Relaxed structures: Fm-3m Al(111) on F-43m AlSb(111)B

9 cells of Al(111) on 4 of AlSb(111)B, with [1-10] along [10-1]; the film is strained by +3.3% and +3.3% in the plane and −2.5% along its normal. The learned potential PET-MAD placed the film on the substrate, for up to three pairs of terminations. DFT then relaxed up to 6 Å on each side of the interface, with the rest of the substrate held and the rest of the film rigid, and the same atoms of each slab alone.

The interface (Al82Sb28), relaxed in r2SCAN+rVV10:
110
Lattice="8.7189 0 0 4.3594 7.5508 0 0 0 50.4" pbc="T T F"
Sb 10.893 6.286 6.75
Al 10.906 4.044 8.445
Al 8.959 7.416 8.445
Al 12.836 7.406 8.435
Sb 2.177 1.254 8.97
Al 6.551 3.777 9.376
Sb 6.549 1.226 9.666
Sb 4.338 5.048 9.667
Sb 8.759 5.053 9.67
Al 2.179 1.258 11.934
Al 6.539 1.267 12.303
Al 4.367 5.029 12.304
Al 8.71 5.029 12.306
Sb 4.359 2.517 13.085
Sb 8.719 2.517 13.085
Sb 6.539 6.292 13.085
Sb 10.899 6.292 13.085
Al 4.359 2.517 15.754
Al 8.719 2.517 15.754
Al 6.539 6.292 15.754
Al 10.899 6.292 15.754
Sb 0 0 16.644
Sb 4.359 0 16.644
Sb 2.18 3.775 16.644
Sb 6.539 3.775 16.644
Al 0 0 19.314
Al 4.359 0 19.314
Al 2.18 3.775 19.314
Al 6.539 3.775 19.314
Sb 2.18 1.258 20.204
Sb 6.539 1.258 20.204
Sb 4.359 5.034 20.204
Sb 8.719 5.034 20.204
Al 2.18 1.258 22.873
Al 6.539 1.258 22.873
Al 4.359 5.034 22.873
Al 8.719 5.034 22.873
Sb 4.359 2.517 23.763
Sb 8.719 2.517 23.763
Sb 6.539 6.292 23.763
Sb 10.899 6.292 23.763
Al 4.339 2.509 26.415
Al 8.69 2.503 26.409
Al 6.51 6.279 26.409
Al 10.873 6.281 26.523
Sb 6.52 3.768 27.345
Sb 0.024 0.017 27.361
Sb 4.274 0.019 27.354
Sb 2.15 3.698 27.353
Al 3.567 0.422 30.024
Al 0.77 0.45 30.013
Al 2.144 2.887 30.024
Sb 6.497 0.98 30.15
Al 6.54 3.781 30.086
Sb 4.092 5.144 30.15
Sb 8.981 5.191 30.132
Al 9.427 2.128 32.347
Al 6.551 7.109 32.347
Al 3.648 2.112 32.376
Al 10.885 4.601 32.356
Al 9.422 7.135 32.355
Al 12.377 7.152 32.362
Al 6.553 2.182 32.574
Al 5.161 4.594 32.574
Al 7.924 4.581 32.551
Al 2.195 1.274 34.61
Al 10.912 6.306 34.596
Al 5.088 1.25 34.653
Al 8.014 1.247 34.662
Al 3.621 3.791 34.654
Al 9.475 3.793 34.669
Al 5.082 6.327 34.662
Al 8.017 6.319 34.669
Al 6.562 3.795 34.805
Al 0.747 0.438 36.937
Al 3.653 0.438 36.937
Al 6.56 0.438 36.937
Al 2.2 2.955 36.937
Al 5.107 2.955 36.937
Al 8.013 2.955 36.937
Al 3.654 5.472 36.937
Al 6.56 5.472 36.937
Al 9.466 5.472 36.937
Al 3.654 2.116 39.177
Al 6.56 2.116 39.177
Al 9.466 2.116 39.177
Al 5.107 4.633 39.177
Al 8.013 4.633 39.177
Al 10.919 4.633 39.177
Al 6.56 7.15 39.177
Al 9.466 7.15 39.177
Al 12.372 7.15 39.177
Al 2.202 1.274 41.412
Al 5.108 1.274 41.412
Al 8.014 1.274 41.412
Al 3.655 3.791 41.412
Al 6.561 3.791 41.412
Al 9.468 3.791 41.412
Al 5.108 6.308 41.412
Al 8.014 6.308 41.412
Al 10.921 6.308 41.412
Al 0.744 0.432 43.683
Al 3.651 0.432 43.683
Al 6.557 0.432 43.683
Al 2.197 2.949 43.683
Al 5.104 2.949 43.683
Al 8.01 2.949 43.683
Al 3.651 5.466 43.683
Al 6.557 5.466 43.683
Al 9.463 5.466 43.683

The strained slab of Fm-3m Al(111) alone (Al54), relaxed in r2SCAN+rVV10:
54
Lattice="8.7189 0 0 4.3594 7.5508 0 0 0 25.6" pbc="T T F"
Al 3.606 2.093 7.174
Al 6.512 2.093 7.174
Al 9.418 2.093 7.174
Al 5.059 4.61 7.174
Al 7.965 4.61 7.174
Al 10.871 4.61 7.174
Al 6.512 7.127 7.174
Al 9.418 7.127 7.174
Al 12.325 7.127 7.174
Al 2.155 1.252 9.446
Al 5.061 1.252 9.446
Al 7.967 1.252 9.446
Al 3.608 3.769 9.446
Al 6.514 3.769 9.446
Al 9.42 3.769 9.446
Al 5.061 6.286 9.446
Al 7.967 6.286 9.446
Al 10.873 6.286 9.446
Al 0.7 0.412 11.68
Al 3.606 0.412 11.68
Al 6.513 0.412 11.68
Al 2.153 2.929 11.68
Al 5.059 2.929 11.68
Al 7.966 2.929 11.68
Al 3.606 5.446 11.68
Al 6.513 5.446 11.68
Al 9.419 5.446 11.68
Al 3.606 2.091 13.92
Al 6.513 2.091 13.92
Al 9.419 2.091 13.92
Al 5.059 4.607 13.92
Al 7.966 4.607 13.92
Al 10.872 4.607 13.92
Al 6.513 7.124 13.92
Al 9.419 7.124 13.92
Al 12.325 7.124 13.92
Al 2.155 1.249 16.155
Al 5.061 1.249 16.155
Al 7.967 1.249 16.155
Al 3.608 3.766 16.155
Al 6.514 3.766 16.155
Al 9.42 3.766 16.155
Al 5.061 6.283 16.155
Al 7.967 6.283 16.155
Al 10.873 6.283 16.155
Al 0.697 0.407 18.426
Al 3.603 0.407 18.426
Al 6.51 0.407 18.426
Al 2.15 2.924 18.426
Al 5.056 2.924 18.426
Al 7.963 2.924 18.426
Al 3.603 5.44 18.426
Al 6.51 5.44 18.426
Al 9.416 5.44 18.426
